Relaxed structures: Fm-3m NaBr(110) on P31c Ge3N4(10-10)

2 cells of NaBr(110) on 1 of Ge3N4(10-10), with [001] along [0001]; the film is strained by +0.8% and −1.5% in the plane and +0.6% along its normal. The learned potential PET-MAD placed the film on the substrate, for up to three pairs of terminations. DFT then relaxed up to 6 Å on each side of the interface, with the rest of the substrate held and the rest of the film rigid, and the same atoms of each slab alone.

The interface (18 Br, 36 Ge, 48 N and 18 Na atoms), relaxed in r2SCAN+rVV10:
120
Lattice="5.9356 0 0 0 8.2073 0 0 0 53.76" pbc="T T F"
Ge 5.858 0.799 7.297
N 1.714 1.063 7.444
N 2.252 4.078 7.652
N 4.511 1.734 7.928
N 0.108 7.285 7.879
Ge 2.747 2.467 7.992
N 3.145 6.63 8.27
Ge 1.814 7.738 8.539
Ge 2.812 4.948 9.115
Ge 4.748 6.827 9.102
Ge 4.685 1.698 9.841
N 4.598 5.161 9.827
N 3.068 2.528 9.942
N 1.698 0.004 10.314
N 0.208 2.604 10.349
N 4.726 8.18 10.348
N 1.564 5.278 10.491
Ge 5.91 4.372 10.828
Ge 1.727 1.727 10.894
Ge 1.751 6.816 11.476
Ge 4.731 7.851 12.12
N 0.26 6.886 12.538
N 3.227 6.915 12.555
N 1.616 1.777 12.724
N 5.563 4.104 12.652
N 4.583 1.226 13.042
Ge 5.935 2.436 13.332
Ge 5.935 5.526 13.756
Ge 2.967 1.423 13.917
Ge 2.967 6.54 14.341
N 1.616 5.329 14.631
N 4.583 5.88 14.949
N 2.595 0 15.021
N 0.26 2.811 15.119
N 3.227 2.782 15.135
Ge 1.762 3.767 15.59
Ge 4.73 2.712 16.199
Ge 2.967 0.245 16.805
Ge 4.73 5.831 16.781
N 4.583 1.101 17.072
N 1.767 4.104 17.39
N 4.735 4.104 17.39
N 0.26 6.717 17.407
N 3.227 6.717 17.374
N 1.616 1.101 17.709
Ge 5.935 0.245 17.976
Ge 1.762 5.831 18
Ge 1.762 2.712 18.582
Ge 4.73 3.767 19.191
N 0.26 2.782 19.646
N 3.227 2.811 19.662
N 5.563 0 19.76
N 1.616 5.88 19.832
N 4.583 5.329 20.15
Ge 5.935 6.54 20.44
Ge 5.935 1.423 20.864
Ge 2.967 5.526 21.025
Ge 2.967 2.436 21.449
N 1.616 1.226 21.739
N 4.583 1.777 22.057
N 2.595 4.104 22.129
N 0.26 6.915 22.226
N 3.227 6.886 22.243
Ge 1.762 7.857 22.659
Ge 4.721 6.81 23.312
Ge 4.691 1.741 23.897
Ge 2.927 4.365 23.948
N 4.511 5.274 24.322
N 3.165 2.61 24.44
N 1.751 8.198 24.42
N 4.679 0.011 24.462
N 0.079 2.555 24.89
N 1.611 5.168 24.924
Ge 1.725 1.699 25.01
Ge 5.797 4.867 25.642
Ge 1.766 6.838 25.646
Ge 4.72 7.734 26.233
N 0.145 6.613 26.485
Ge 5.738 2.367 26.836
N 1.538 1.627 26.853
N 3.056 7.211 26.884
N 5.442 4.056 27.245
N 4.604 1.03 27.354
Ge 2.808 0.679 27.679
Na 0.634 5.89 28.613
Na 4.967 3.653 29.628
Br 2.075 0.108 29.837
Br 2.185 3.894 29.771
Br 5.331 5.994 31.514
Br 5.181 1.915 31.842
Na 2.408 5.931 31.798
Na 2.214 2.062 31.947
Na 5.275 4.006 33.816
Br 2.285 8.05 33.82
Na 5.257 8.038 33.783
Br 2.303 4.031 33.949
Na 2.297 1.937 35.96
Br 5.265 1.937 35.96
Na 2.297 6.041 35.96
Br 5.265 6.041 35.96
Br 2.297 3.989 38.056
Na 5.265 3.989 38.056
Br 2.297 8.093 38.056
Na 5.265 8.093 38.056
Na 2.297 1.937 40.151
Br 5.265 1.937 40.151
Na 2.297 6.041 40.151
Br 5.265 6.041 40.151
Na 5.261 3.99 42.216
Na 5.261 8.094 42.216
Br 2.297 3.988 42.266
Br 2.297 8.092 42.266
Br 5.266 1.938 44.31
Br 5.266 6.042 44.31
Na 2.303 1.94 44.436
Na 2.303 6.044 44.436
Na 5.267 3.99 46.261
Na 5.267 8.094 46.261
Br 2.3 3.988 46.483
Br 2.3 8.092 46.483

The strained slab of Fm-3m NaBr(110) alone (18 Br and 18 Na atoms), relaxed in r2SCAN+rVV10:
36
Lattice="5.9356 0 0 0 8.2073 0 0 0 30.24" pbc="T T F"
Br 2.299 3.99 6.694
Br 2.299 8.093 6.694
Na 5.265 3.995 6.913
Na 5.265 8.098 6.913
Na 2.299 1.941 8.739
Na 2.299 6.045 8.739
Br 5.266 1.942 8.865
Br 5.266 6.046 8.865
Br 2.299 3.992 10.912
Br 2.299 8.096 10.912
Na 5.267 3.994 10.956
Na 5.267 8.098 10.956
Na 2.3 1.941 13.023
Br 5.267 1.941 13.023
Na 2.3 6.045 13.023
Br 5.267 6.045 13.023
Br 2.3 3.993 15.119
Na 5.267 3.993 15.119
Br 2.3 8.096 15.119
Na 5.267 8.096 15.119
Na 2.3 1.941 17.215
Br 5.267 1.941 17.215
Na 2.3 6.045 17.215
Br 5.267 6.045 17.215
Br 2.3 3.992 19.329
Na 5.264 3.994 19.28
Br 2.3 8.095 19.329
Na 5.264 8.098 19.28
Br 5.269 1.942 21.373
Br 5.269 6.046 21.373
Na 2.306 1.944 21.499
Na 2.306 6.048 21.499
Na 5.27 3.994 23.324
Na 5.27 8.098 23.324
Br 2.303 3.992 23.547
Br 2.303 8.095 23.547
